Relaxed surfaces of ZnTi5Re4 (R-3m)

Miller indices refer to the conventional cell with roughly a = 4.4 Å, c = 27.0 Å. A slab's termination, or an adsorbate's site, needn't be the most stable one. Unless it was free, the lattice is the bulk crystal's, which may come from another functional.

A (11-20) slab (20 Re, 25 Ti and 5 Zn atoms), relaxed in r2SCAN:
50
Lattice="7.6018 0 0 2.5339 8.9954 0 0 0 23.4778" pbc="T T F"
Zn 0 0 7.398
Ti 2.605 1.027 7.354
Re 5.074 1.79 7.44
Ti 7.599 2.796 7.415
Re 2.513 3.612 7.383
Ti 5.068 4.498 7.424
Re 7.623 5.383 7.383
Ti 2.536 6.199 7.415
Re 5.062 7.206 7.44
Ti 7.531 7.968 7.354
Ti 6.325 0.934 9.523
Re 1.298 1.771 9.499
Re 8.838 7.225 9.499
Ti 3.811 8.062 9.523
Zn 3.801 0 9.592
Ti 3.836 2.702 9.562
Re 6.348 3.604 9.553
Ti 1.267 4.498 9.578
Re 3.788 5.392 9.553
Ti 6.3 6.293 9.562
Zn 0 0 11.739
Ti 2.532 0.964 11.739
Re 5.09 1.75 11.739
Ti 7.613 2.717 11.739
Re 2.534 3.576 11.739
Ti 5.068 4.498 11.739
Re 7.601 5.419 11.739
Ti 2.523 6.278 11.739
Re 5.046 7.246 11.739
Ti 7.604 8.031 11.739
Zn 3.801 0 13.886
Ti 3.836 2.702 13.915
Re 6.348 3.604 13.925
Ti 1.267 4.498 13.9
Re 3.788 5.392 13.925
Ti 6.3 6.293 13.915
Ti 6.325 0.934 13.955
Re 1.298 1.771 13.979
Re 8.838 7.225 13.979
Ti 3.811 8.062 13.955
Re 5.074 1.79 16.037
Re 5.062 7.206 16.037
Zn 0 0 16.08
Ti 2.605 1.027 16.124
Ti 7.599 2.796 16.063
Re 2.513 3.612 16.094
Ti 5.068 4.498 16.054
Re 7.623 5.383 16.094
Ti 2.536 6.199 16.063
Ti 7.531 7.968 16.124

A (0001) slab (16 Re, 20 Ti and 4 Zn atoms), relaxed in r2SCAN:
40
Lattice="4.3889 0 0 0 7.6018 0 0 0 32.6907" pbc="T T F"
Zn 0 0.02 7.611
Ti 0 2.623 8.366
Ti 2.194 6.264 8.408
Re 2.194 1.236 9.072
Re 0 5.107 9.195
Ti 0 0.019 10.109
Ti 2.194 3.774 10.056
Re 0 2.537 10.903
Re 2.194 6.333 10.959
Ti 2.194 1.276 11.85
Ti 0 5.051 11.865
Re 2.194 3.793 12.749
Re 0 0.003 12.762
Ti 0 2.531 13.617
Ti 2.194 6.334 13.621
Re 2.194 1.268 14.598
Re 0 5.065 14.595
Ti 0 0.001 15.385
Ti 2.194 3.8 15.379
Zn 0 2.534 16.347
Zn 2.194 6.335 16.344
Ti 2.194 1.266 17.306
Ti 0 5.069 17.311
Re 2.194 3.804 18.095
Re 0 7.601 18.092
Ti 0 2.535 19.07
Ti 2.194 6.338 19.074
Re 2.194 1.264 19.929
Re 0 5.076 19.942
Ti 2.194 3.817 20.826
Ti 0 7.593 20.841
Re 0 2.535 21.732
Re 2.194 6.332 21.788
Ti 2.194 1.248 22.581
Ti 0 5.094 22.635
Re 2.194 3.761 23.496
Re 0 0.031 23.619
Ti 0 2.605 24.283
Ti 2.194 6.246 24.324
Zn 2.194 1.247 25.08

A (1 0 -1 10) slab (20 Re, 25 Ti and 5 Zn atoms), relaxed in r2SCAN:
50
Lattice="4.3889 0 0 0 15.5382 0 0 0 23.5943" pbc="T T F"
Re 2.194 0.123 7.437
Re 2.194 3.131 7.431
Ti 0 11.037 7.406
Ti 0 14.152 7.412
Ti 0 1.612 7.464
Ti 0 4.643 7.492
Re 2.194 6.143 7.474
Ti 0 7.599 7.506
Zn 2.194 9.314 7.487
Re 2.194 12.54 7.518
Re 0 9.396 9.448
Re 0 0.019 9.609
Ti 2.194 1.598 9.587
Re 0 3.13 9.619
Ti 2.194 4.684 9.649
Re 0 6.242 9.626
Ti 2.194 10.946 9.583
Zn 0 12.513 9.646
Ti 2.194 14.039 9.561
Ti 2.194 7.773 9.653
Re 2.194 12.512 11.747
Zn 2.194 0.042 11.797
Ti 0 1.615 11.758
Re 2.194 3.111 11.847
Ti 0 4.714 11.812
Re 2.194 6.245 11.839
Ti 0 7.811 11.797
Re 2.194 9.378 11.756
Ti 0 10.909 11.783
Ti 0 14.008 11.836
Zn 0 3.109 13.949
Ti 2.194 7.849 13.942
Ti 2.194 10.939 13.945
Re 0 0.066 13.985
Ti 2.194 1.583 14.033
Ti 2.194 4.677 14.011
Re 0 9.381 13.968
Re 0 12.493 13.975
Ti 2.194 14.025 14.007
Re 0 6.226 14.146
Re 2.194 3.083 16.077
Zn 2.194 6.309 16.107
Ti 0 8.024 16.089
Re 2.194 9.48 16.12
Ti 0 10.98 16.103
Ti 0 14.011 16.131
Ti 0 1.471 16.182
Ti 0 4.585 16.188
Re 2.194 12.491 16.163
Re 2.194 15.5 16.158

A (01-12) slab (12 Re, 15 Ti and 3 Zn atoms), relaxed in r2SCAN with the first 10 atoms held:
30
Lattice="4.3889 0 0 0 9.3454 0 0 0 24.9346" pbc="T T F"
Ti 0 0.569 11.009
Re 2.194 5.258 11.013
Re 0 3.149 11.735
Ti 2.194 7.861 11.746
Ti 0 5.677 12.447
Re 2.194 1.044 12.459
Ti 2.194 3.624 13.185
Re 0 8.28 13.181
Ti 0 1.581 13.926
Zn 2.194 6.254 13.926
Ti 2.194 1.7 7.393
Re 0 5.386 7.439
Re 2.194 4.223 8.069
Ti 0 8.946 8.085
Re 0 2.104 8.692
Ti 2.194 6.719 8.724
Re 2.194 0.006 9.421
Ti 0 4.693 9.683
Ti 2.194 2.61 10.274
Zn 0 7.332 10.301
Ti 2.194 8.87 14.646
Re 0 4.207 14.734
Ti 0 6.807 15.395
Re 2.194 2.093 15.48
Ti 2.194 4.745 16.163
Re 0 9.339 16.168
Ti 0 2.536 16.739
Re 2.194 7.32 16.795
Ti 2.194 0.383 17.473
Zn 0 6.014 17.781

A (12-38) slab (32 Re, 40 Ti and 8 Zn atoms), relaxed in r2SCAN:
80
Lattice="10.3247 0 0 -3.7313 10.9961 0 0 0 24.9975" pbc="T T F"
Ti -0.172 1.661 7.456
Re 4.479 2.134 7.561
Ti 0.571 4.558 7.712
Re 5.238 4.619 7.774
Zn 6.337 7.625 7.862
Ti 1.597 7.455 8
Ti 2.236 10.513 8.209
Re -2.884 10.45 8.276
Re 2.01 2.477 8.379
Ti 6.962 2.482 8.36
Re 2.864 5.259 8.626
Ti 7.977 5.412 8.66
Re 3.744 8.377 8.906
Ti -1.402 8.398 8.951
Zn 8.456 0.235 9.073
Ti 3.245 0.294 9.203
Re -0.928 3.177 9.322
Re 0.043 6.162 9.611
Ti 4.26 3.249 9.664
Ti 5.168 6.175 9.728
Re 0.96 9.122 9.907
Ti 6.159 9.128 10.006
Re 5.691 1.078 10.191
Ti 0.489 0.997 10.278
Ti 1.426 3.993 10.571
Zn 6.664 4.001 10.562
Re 7.531 6.912 10.712
Ti 2.371 6.968 10.786
Re -1.844 9.885 11.046
Ti 3.301 9.868 10.951
Re 2.828 1.839 11.346
Ti 8.065 1.832 11.291
Ti -1.324 4.808 11.555
Re 3.796 4.863 11.657
Ti -0.421 7.746 11.817
Zn 4.74 7.757 11.946
Re 5.628 10.65 12.113
Ti 0.467 10.682 12.077
Re 0.016 2.622 12.362
Ti 5.152 2.627 12.375
Re 0.98 5.599 12.636
Ti 6.169 5.594 12.623
Ti 7.123 8.535 12.92
Re 1.962 8.567 12.885
Zn 6.581 0.464 13.051
Ti 1.417 0.475 13.181
Re 7.525 3.358 13.34
Ti 2.321 3.413 13.442
Re -1.832 6.382 13.651
Ti 3.256 6.389 13.706
Re -0.891 9.332 13.952
Ti 4.288 9.349 14.047
Ti 8.95 1.253 14.212
Re 3.79 1.309 14.286
Ti -0.43 4.228 14.427
Zn 4.657 4.22 14.435
Ti 0.507 7.224 14.72
Re 5.63 7.143 14.807
Ti 1.431 10.089 14.992
Re 6.63 10.095 15.09
Ti 6.153 2.046 15.269
Ti 7.061 4.972 15.333
Re 0.953 2.059 15.387
Re 1.924 5.044 15.675
Ti -2.249 7.927 15.795
Zn 2.866 7.986 15.925
Ti -1.333 10.819 16.046
Re 3.846 10.84 16.092
Ti 3.344 2.809 16.338
Re 8.457 2.962 16.372
Re -1.013 5.744 16.618
Ti 4.359 5.739 16.638
Re 0.149 8.768 16.721
Ti 5.354 8.704 16.788
Ti 9.724 0.766 16.997
Zn 4.984 0.596 17.135
Re 6.083 3.602 17.224
Ti 0.425 3.663 17.286
Re 6.842 6.087 17.436
Ti 1.169 6.56 17.541

A (1 1 -2 15) slab (32 Re, 40 Ti and 8 Zn atoms), relaxed in r2SCAN with the first 30 atoms held:
80
Lattice="7.6018 0 0 -1.267 14.1882 0 0 0 25.804" pbc="T T F"
Re 5.068 4.595 10.842
Ti 6.335 2.274 11.471
Ti 0 5.097 11.454
Ti 1.267 8.006 11.542
Ti 2.534 10.83 11.524
Ti 3.801 13.646 11.498
Re 0 0.037 12.205
Re 1.267 2.898 12.233
Zn 2.534 5.703 12.193
Re 3.801 8.508 12.154
Re 5.068 11.369 12.181
Ti 3.801 3.4 12.845
Ti 2.534 0.577 12.863
Ti 5.068 6.309 12.933
Ti 6.335 9.133 12.915
Ti 0 11.949 12.889
Re 0 6.811 13.545
Re 5.068 1.201 13.624
Zn 6.335 4.006 13.585
Re 1.267 9.672 13.573
Re 2.534 12.529 13.596
Ti 0 1.703 14.236
Ti 1.267 4.612 14.324
Ti 2.534 7.435 14.306
Ti 3.801 10.252 14.28
Ti 5.068 13.068 14.254
Re 3.801 5.114 14.936
Zn 2.534 2.309 14.976
Re 5.068 7.975 14.964
Re 6.335 10.832 14.988
Ti 0.099 1.756 7.457
Ti 5.095 13.184 7.511
Re -0.062 13.765 8.047
Zn 6.223 10.836 8.133
Re 2.464 2.505 8.193
Re 3.368 5.097 8.251
Re 5.126 7.862 8.267
Ti 3.741 0.096 8.742
Ti 6.247 5.693 8.715
Ti -0.097 8.393 8.675
Ti 5.012 2.914 8.78
Ti 1.268 11.552 8.764
Re 0.018 3.446 9.337
Re 3.834 11.979 9.347
Re 6.334 0.643 9.37
Re 1.26 6.172 9.39
Zn 2.521 9.143 9.424
Ti 3.826 6.855 10.11
Ti 5.068 9.646 10.138
Ti 6.313 12.538 10.142
Ti 1.257 1.176 10.153
Ti 2.53 3.98 10.227
Re 0.018 10.189 10.672
Re 3.817 1.726 10.783
Zn 6.346 7.387 10.84
Re 1.269 13.074 10.768
Re -0.011 13.718 15.116
Ti 3.812 0.057 15.637
Ti 6.329 5.721 15.641
Ti 0.001 8.541 15.616
Ti 1.289 11.366 15.616
Ti 5.052 2.85 15.685
Zn 6.362 0.588 16.362
Re 0.015 3.452 16.369
Re 1.25 6.284 16.396
Re 2.542 9.092 16.391
Re 3.776 11.941 16.423
Ti 2.556 4.04 17.012
Ti 3.874 6.799 17.033
Ti 5.133 9.636 17.008
Ti 6.337 12.354 17.017
Ti 1.399 1.309 17.149
Re 3.79 1.875 17.529
Re 5.108 4.591 17.625
Zn 1.35 13.01 17.641
Re 6.383 7.363 17.746
Re 0.064 10.202 17.729
Ti -0.117 5.134 18.264
Ti 1.138 8.007 18.303
Ti 2.538 10.716 18.251

A (2 1 -3 10) slab (36 Re, 45 Ti and 9 Zn atoms), relaxed in r2SCAN:
90
Lattice="10.3247 0 0 -1.8657 11.4611 0 0 0 24.8983" pbc="T T F"
Ti 6.235 2.507 7.409
Ti 3.042 7.195 7.432
Ti 2.445 0.322 7.513
Ti -0.413 4.678 7.472
Zn 4.789 4.799 7.519
Ti 7.322 9.506 7.466
Re 7.534 0.302 7.623
Re 0.989 2.528 7.59
Re 8.664 7.141 7.593
Re 1.939 9.531 7.558
Re 0.845 6.86 8.54
Zn 4.694 9.177 8.481
Re 0.024 0.029 8.608
Re 3.815 2.317 8.588
Re 7.513 4.502 8.605
Ti 6.216 6.859 8.574
Ti 5.155 0.018 8.726
Ti 8.903 2.229 8.729
Ti 2.326 4.532 8.689
Ti -0.414 9.223 8.711
Re 3.786 6.513 9.733
Ti 5.183 4.132 9.934
Re 0.016 4.174 9.919
Ti 8.96 6.458 9.924
Ti 2.352 8.818 9.894
Re 7.501 8.763 9.858
Re 0.969 11.111 9.932
Ti 6.111 11.06 9.888
Ti 1.427 1.906 9.96
Zn 6.568 1.892 10.02
Ti 5.124 8.401 11.146
Ti 4.214 1.529 11.246
Re 2.847 3.835 11.164
Ti 8.045 3.812 11.177
Ti 1.436 6.108 11.172
Zn 6.568 6.123 11.179
Re 0.017 8.394 11.164
Ti -1.36 10.713 11.189
Re 3.804 10.717 11.191
Re 9.361 1.498 11.25
Re 5.686 3.459 12.417
Ti 4.201 5.735 12.433
Re 2.848 8.01 12.397
Ti 8.039 8.032 12.381
Ti 1.431 10.317 12.449
Zn 6.593 10.317 12.449
Ti 7.013 1.141 12.518
Re 1.88 1.163 12.501
Ti 0.527 3.438 12.465
Re 9.366 5.714 12.481
Re 5.692 7.675 13.648
Re 4.711 0.779 13.735
Ti 3.291 3.065 13.726
Zn 8.485 3.05 13.719
Re 1.881 5.338 13.734
Ti 7.008 5.361 13.721
Ti 0.514 7.644 13.652
Re -0.942 9.917 13.707
Ti 4.222 9.921 13.71
Ti 9.929 0.772 13.752
Ti 3.301 7.267 14.938
Zn 8.484 7.281 14.878
Ti 2.375 0.355 15.004
Re 7.551 0.41 15.04
Ti 6.092 2.715 14.974
Ti -0.456 5.041 14.964
Re 4.711 4.999 14.979
Re 1.893 9.523 14.966
Ti 7.076 9.574 15.01
Re 0.942 2.66 15.165
Ti 2.402 4.641 16.209
Ti 6.15 6.944 16.169
Ti -0.428 9.155 16.172
Ti 3.276 11.411 16.187
Ti 8.836 2.314 16.324
Re 7.539 4.671 16.294
Re 0.913 6.856 16.31
Re 4.703 9.144 16.291
Re 3.883 2.313 16.358
Zn -1.832 11.457 16.418
Re 6.388 2.032 17.305
Re 3.739 6.645 17.308
Re 7.519 8.871 17.276
Re 0.923 11.103 17.34
Zn -0.061 4.374 17.38
Ti 5.141 4.495 17.426
Ti 2.283 8.851 17.386
Ti 5.865 11.128 17.432
Ti 1.686 1.978 17.466
Ti 8.818 6.666 17.489

A (11-23) slab (40 Re, 50 Ti and 10 Zn atoms), relaxed in r2SCAN:
100
Lattice="9.3454 0 0 2.0612 15.0632 0 0 0 25.3596" pbc="T T F"
Zn 9.32 0.674 7.364
Ti 1.841 4.808 7.642
Ti 2.918 12.397 7.645
Re 2.135 2.256 7.924
Re 3.253 9.835 7.962
Ti 3.701 7.216 8.112
Ti 4.699 14.779 8.109
Re 4.162 4.604 8.246
Re 5.232 12.158 8.252
Ti 4.661 1.934 8.46
Ti 5.721 9.464 8.485
Re 6.187 6.815 8.649
Re 7.228 14.362 8.64
Ti 6.671 4.216 8.87
Ti 7.712 11.789 8.892
Re 7.252 1.558 8.991
Re 8.258 9.167 9.062
Ti 8.699 6.609 9.219
Ti 9.776 14.147 9.196
Zn 10.387 11.388 9.435
Zn 9.347 3.897 9.478
Ti 1.565 8.736 9.633
Ti 0.553 1.242 9.743
Re 2.016 6.1 9.831
Re 3.054 13.627 9.846
Ti 2.612 3.461 10.171
Ti 3.643 10.965 10.161
Re 3.13 0.853 10.365
Re 4.16 8.376 10.362
Ti 4.674 5.771 10.584
Ti 5.689 13.295 10.6
Re 5.214 3.143 10.745
Re 6.237 10.68 10.775
Ti 5.712 0.532 10.967
Ti 6.752 8.071 10.988
Re 7.324 5.433 11.149
Re 8.344 12.967 11.153
Ti 7.759 2.78 11.348
Ti 8.791 10.312 11.344
Zn 8.324 0.116 11.67
Zn 9.37 7.67 11.652
Ti 9.913 5.045 11.842
Ti 10.937 12.549 11.833
Re 0.989 2.409 12.046
Re 2.016 9.922 12.014
Ti 2.616 7.311 12.264
Ti 3.648 14.83 12.287
Re 3.1 4.69 12.459
Re 4.121 12.226 12.462
Ti 3.642 2.059 12.68
Ti 4.673 9.591 12.68
Re 5.224 6.955 12.897
Re 6.246 14.491 12.901
Ti 5.698 4.351 13.073
Ti 6.73 11.87 13.096
Re 6.295 1.71 13.313
Re 7.329 9.259 13.346
Ti 7.753 6.632 13.527
Ti 8.778 14.136 13.518
Zn 8.306 4.002 13.69
Zn 9.321 11.512 13.707
Ti 8.871 1.338 14.012
Ti 9.899 8.87 14.016
Re 1.002 6.215 14.206
Re 2.021 13.748 14.211
Ti 1.572 3.586 14.393
Ti 2.594 11.11 14.372
Re 2.07 0.975 14.614
Re 3.108 8.502 14.584
Ti 3.657 5.887 14.759
Ti 4.671 13.41 14.776
Re 4.154 3.265 14.995
Re 5.185 10.805 14.998
Ti 4.672 0.658 15.189
Ti 5.703 8.217 15.198
Re 6.291 5.554 15.514
Re 7.329 13.082 15.528
Ti 6.732 2.877 15.617
Ti 7.78 10.446 15.726
Zn 7.282 0.222 15.882
Zn 8.304 7.793 15.924
Ti 9.992 12.572 16.141
Ti 8.915 5.034 16.164
Re 10.433 10.015 16.298
Re 9.378 2.56 16.368
Ti 1.633 7.393 16.468
Ti 2.674 14.966 16.49
Re 2.118 4.819 16.719
Re 3.158 12.366 16.711
Ti 2.623 2.184 16.9
Ti 3.624 9.717 16.875
Re 4.114 7.023 17.107
Re 5.183 14.578 17.114
Ti 5.644 11.965 17.247
Ti 4.646 4.403 17.25
Re 5.149 1.862 17.436
Re 6.092 9.346 17.398
Ti 6.427 6.784 17.714
Ti 7.505 14.374 17.717
Zn 7.31 3.444 17.996

A (1 2 -3 14) slab (36 Re, 45 Ti and 9 Zn atoms), relaxed in r2SCAN:
90
Lattice="11.2188 0 0 0 11.6119 0 0 0 25.2568" pbc="T T F"
Ti 7.423 5.646 7.471
Re 1.691 0.094 7.623
Ti 4.941 7.331 7.941
Re 10.424 2.303 8.009
Zn 3.473 2.811 7.979
Ti 9.239 8.176 8.134
Ti 2.108 9.329 8.172
Re 8.061 3.401 8.441
Re 0.586 4.347 8.486
Ti 6.532 9.933 8.596
Re 5.289 4.931 8.676
Ti 10.847 10.874 8.745
Ti 3.88 0.037 8.935
Re 9.588 5.696 8.914
Zn 2.572 6.673 9.116
Ti 8.269 0.916 9.234
Re 6.995 7.423 9.339
Ti 1.356 1.702 9.393
Ti 5.706 2.538 9.625
Re 0.075 8.329 9.569
Re 4.318 9.105 9.704
Re 8.668 9.932 10.003
Ti 10.027 3.36 10.122
Ti 3.106 4.22 10.121
Zn 1.779 10.813 10.338
Ti 7.396 4.982 10.422
Ti 0.482 5.785 10.545
Re 6.089 11.607 10.462
Re 10.432 0.849 10.783
Ti 4.815 6.629 10.802
Re 3.49 1.683 10.949
Ti 9.095 7.467 11.02
Ti 2.233 8.307 11.201
Re 7.81 2.491 11.283
Ti 6.529 9.112 11.48
Zn 1.002 3.321 11.622
Ti 10.789 9.957 11.613
Re 5.219 4.153 11.699
Ti 3.976 10.784 11.897
Re 9.594 5.039 12.063
Re 2.603 5.809 12.14
Ti 8.186 11.608 12.134
Ti 1.389 0.829 12.37
Re 6.979 6.64 12.431
Ti 5.668 1.659 12.628
Zn 0.059 7.465 12.628
Re 4.357 8.29 12.826
Ti 9.947 2.489 12.887
Ti 3.15 3.322 13.123
Re 8.733 9.12 13.117
Re 1.742 9.89 13.194
Ti 7.36 4.145 13.36
Ti 0.547 4.973 13.643
Re 6.117 10.777 13.557
Zn 10.334 11.609 13.634
Ti 4.807 5.817 13.777
Re 3.526 0.827 13.973
Ti 9.103 6.623 14.056
Ti 2.24 7.462 14.237
Re 7.846 1.635 14.308
Re 0.904 2.469 14.474
Ti 6.521 8.3 14.454
Ti 10.854 9.145 14.712
Re 5.247 3.322 14.795
Ti 3.94 9.948 14.835
Zn 9.557 4.116 14.919
Ti 8.23 10.71 15.135
Ti 1.309 11.569 15.135
Re 2.668 4.998 15.253
Ti 5.63 0.78 15.632
Re 7.017 5.825 15.553
Re 0.042 6.601 15.688
Ti 9.98 1.616 15.864
Re 4.341 7.506 15.918
Ti 3.067 2.402 16.023
Zn 8.764 8.256 16.141
Ti 7.455 3.28 16.321
Re 1.748 9.233 16.343
Ti 0.489 4.056 16.512
Re 6.047 9.998 16.58
Ti 4.804 4.997 16.66
Re 10.749 10.583 16.771
Re 3.275 11.528 16.816
Ti 9.227 5.601 17.085
Ti 2.097 6.754 17.123
Re 0.912 1.015 17.247
Zn 7.863 0.507 17.277
Ti 6.395 7.599 17.316
Re 9.645 3.224 17.634
Ti 3.913 9.284 17.786

A (01-18) slab (20 Re, 25 Ti and 5 Zn atoms), relaxed in r2SCAN:
50
Lattice="4.3889 0 0 0 13.5517 0 0 0 26.7873" pbc="T T F"
Re 0 4.13 7.544
Ti 0 10.471 7.453
Re 2.194 5.507 7.869
Ti 2.194 12.536 7.953
Zn 0 7.912 8.326
Ti 0 1.281 8.424
Re 2.194 10.037 8.758
Ti 2.194 3.281 8.893
Re 0 12.185 9.254
Ti 0 5.447 9.482
Re 2.194 0.759 9.78
Ti 2.194 7.542 9.89
Ti 0 9.67 10.336
Re 0 2.928 10.393
Ti 2.194 11.785 10.847
Zn 2.194 5.027 10.973
Ti 0 0.372 11.349
Re 0 7.159 11.382
Ti 2.194 2.485 11.848
Re 2.194 9.282 11.845
Re 0 11.449 12.333
Ti 0 4.725 12.487
Re 2.194 0.081 12.889
Ti 2.194 6.848 12.965
Zn 0 2.181 13.394
Ti 0 8.956 13.394
Ti 2.194 11.065 13.822
Re 2.194 4.28 13.898
Ti 0 13.188 14.3
Re 0 6.464 14.454
Ti 2.194 1.876 14.939
Re 2.194 8.631 14.942
Ti 0 3.989 15.438
Re 0 10.754 15.405
Zn 2.194 12.886 15.814
Ti 2.194 6.128 15.94
Re 0 1.433 16.395
Ti 0 8.243 16.451
Ti 2.194 10.371 16.897
Re 2.194 3.602 17.008
Ti 0 12.466 17.306
Re 0 5.728 17.534
Ti 2.194 1.08 17.894
Re 2.194 7.876 18.029
Ti 0 3.08 18.364
Zn 0 10.001 18.461
Ti 2.194 5.376 18.834
Re 2.194 12.405 18.919
Re 0 0.231 19.243
Ti 0 7.442 19.334

A (12-32) slab (32 Re, 40 Ti and 8 Zn atoms), relaxed in r2SCAN with the first 32 atoms held:
80
Lattice="10.3247 0 0 -4.7277 10.174 0 0 0 25.8389" pbc="T T F"
Ti 3.321 2.906 10.769
Re 8.447 2.926 10.773
Re 0.965 4.203 11.055
Ti 6.112 4.211 11.057
Ti -1.431 5.52 11.346
Zn 3.731 5.52 11.346
Ti 1.351 6.83 11.636
Re 6.498 6.838 11.637
Re -0.984 8.115 11.919
Ti 4.142 8.135 11.924
Ti -3.273 9.374 12.197
Re 1.854 9.393 12.202
Ti 4.246 0.504 12.486
Re 9.424 0.496 12.484
Zn 1.866 1.814 12.775
Ti 7.028 1.814 12.775
Ti -0.515 3.123 13.064
Re 4.632 3.132 13.066
Re 7.475 4.408 13.348
Ti 2.276 4.428 13.352
Re -0.012 5.687 13.63
Ti 5.186 5.667 13.626
Ti -2.347 6.971 13.914
Re 2.83 6.963 13.912
Ti 0.435 8.281 14.203
Zn 5.597 8.281 14.203
Re -1.961 9.599 14.494
Ti 3.216 9.59 14.493
Ti 0.411 0.721 14.781
Re 5.609 0.701 14.776
Ti 3.321 1.96 15.054
Re 8.447 1.98 15.059
Ti 1.314 7.842 7.434
Re -3.213 7.606 7.585
Ti 4.113 9.149 7.681
Re -0.963 8.978 7.784
Re 6.553 0.077 7.947
Ti -3.254 10.169 7.927
Ti 4.306 1.406 8.245
Re 9.39 1.36 8.285
Zn 1.872 2.692 8.548
Ti 7.034 2.726 8.545
Ti -0.572 4.04 8.806
Re 4.709 3.996 8.843
Re 7.49 5.411 8.987
Ti 2.277 5.364 9.077
Ti 5.171 6.584 9.242
Re -0.037 6.617 9.264
Re 2.822 7.904 9.569
Ti -2.37 7.929 9.788
Ti 0.453 9.209 9.962
Zn 5.582 9.182 9.979
Ti 7.99 0.349 10.23
Re 2.796 0.365 10.159
Ti 0.417 1.625 10.482
Re 5.636 1.632 10.485
Ti 6.082 3.263 15.317
Re 0.958 3.263 15.38
Ti -1.424 4.574 15.582
Zn 3.731 4.582 15.592
Ti 1.392 5.874 15.869
Re 6.523 5.885 15.948
Ti 4.142 7.214 16.183
Re -0.965 7.178 16.262
Ti -3.311 8.437 16.508
Re 1.849 8.472 16.52
Ti -0.42 9.772 16.718
Re 4.662 9.751 16.786
Zn 1.868 0.912 16.991
Ti 7.022 0.895 17.027
Ti -0.561 2.194 17.279
Re 4.676 2.22 17.277
Re 7.488 3.5 17.596
Ti 2.271 3.541 17.652
Ti 5.19 4.675 17.87
Re -0.06 4.764 17.863
Re 2.827 5.986 17.998
Ti -2.32 5.913 18.087
Ti 0.548 7.19 18.328
Zn 5.209 7.449 18.442

A (1 1 -2 12) slab (28 Re, 35 Ti and 7 Zn atoms), relaxed in r2SCAN:
70
Lattice="7.6018 0 0 2.5339 12.5684 0 0 0 26.5891" pbc="T T F"
Ti 7.656 2.044 7.557
Ti 8.857 11.86 7.837
Re 2.374 2.544 8.196
Re 3.698 12.432 8.33
Ti 4.998 3.29 8.715
Zn 2.43 9.644 8.684
Ti 3.731 0.455 8.995
Re 8.8 6.568 9.097
Re 7.597 3.952 9.201
Ti 5.036 10.339 9.233
Ti 3.63 7.199 9.411
Re 6.305 1.107 9.547
Re 7.62 10.814 9.782
Ti 2.511 4.511 9.915
Zn 6.307 8.006 10.085
Ti 1.247 1.704 10.268
Re 5.035 5.163 10.427
Ti 2.494 11.485 10.534
Re 3.8 2.348 10.826
Ti 8.822 8.592 10.789
Ti 7.594 5.826 11.053
Re 5.061 12.072 11.093
Re 3.794 9.187 11.239
Ti 6.318 2.958 11.425
Zn 2.518 6.453 11.735
Ti 5.054 0.16 11.78
Ti 6.332 9.913 12.023
Re 1.231 3.659 12.108
Ti 5.049 7.084 12.284
Re 7.594 0.818 12.432
Ti 3.773 4.23 12.647
Re 8.87 10.531 12.668
Re 7.594 7.68 12.926
Ti 2.52 1.416 13.02
Zn 6.335 4.905 13.295
Ti 3.801 11.19 13.295
Ti 2.548 8.395 13.569
Re 5.075 2.131 13.663
Ti 1.295 5.581 13.942
Re 6.334 11.848 13.921
Re 5.076 8.993 14.157
Ti 7.62 2.727 14.305
Re 3.837 6.152 14.481
Ti 8.871 12.466 14.566
Ti 7.615 9.651 14.809
Zn 2.55 3.358 14.854
Ti 6.351 6.853 15.164
Re 1.274 0.623 15.351
Ti 5.076 3.985 15.536
Re 2.541 10.307 15.496
Ti 3.848 1.219 15.8
Re 8.87 7.463 15.763
Ti 5.108 10.894 16.055
Re 7.635 4.648 16.162
Ti 3.821 8.107 16.321
Zn 6.363 1.805 16.504
Ti 2.557 5.3 16.674
Re 7.584 11.565 16.807
Re 6.364 8.704 17.042
Ti 1.438 2.612 17.178
Re 5.073 5.859 17.388
Ti 2.566 12.041 17.356
Re 3.87 3.243 17.492
Ti 8.938 9.356 17.594
Zn 2.637 0.166 17.905
Ti 7.672 6.521 17.874
Re 3.903 9.947 18.259
Re 2.694 7.267 18.393
Ti 6.347 10.52 18.752
Ti 5.014 7.767 19.032
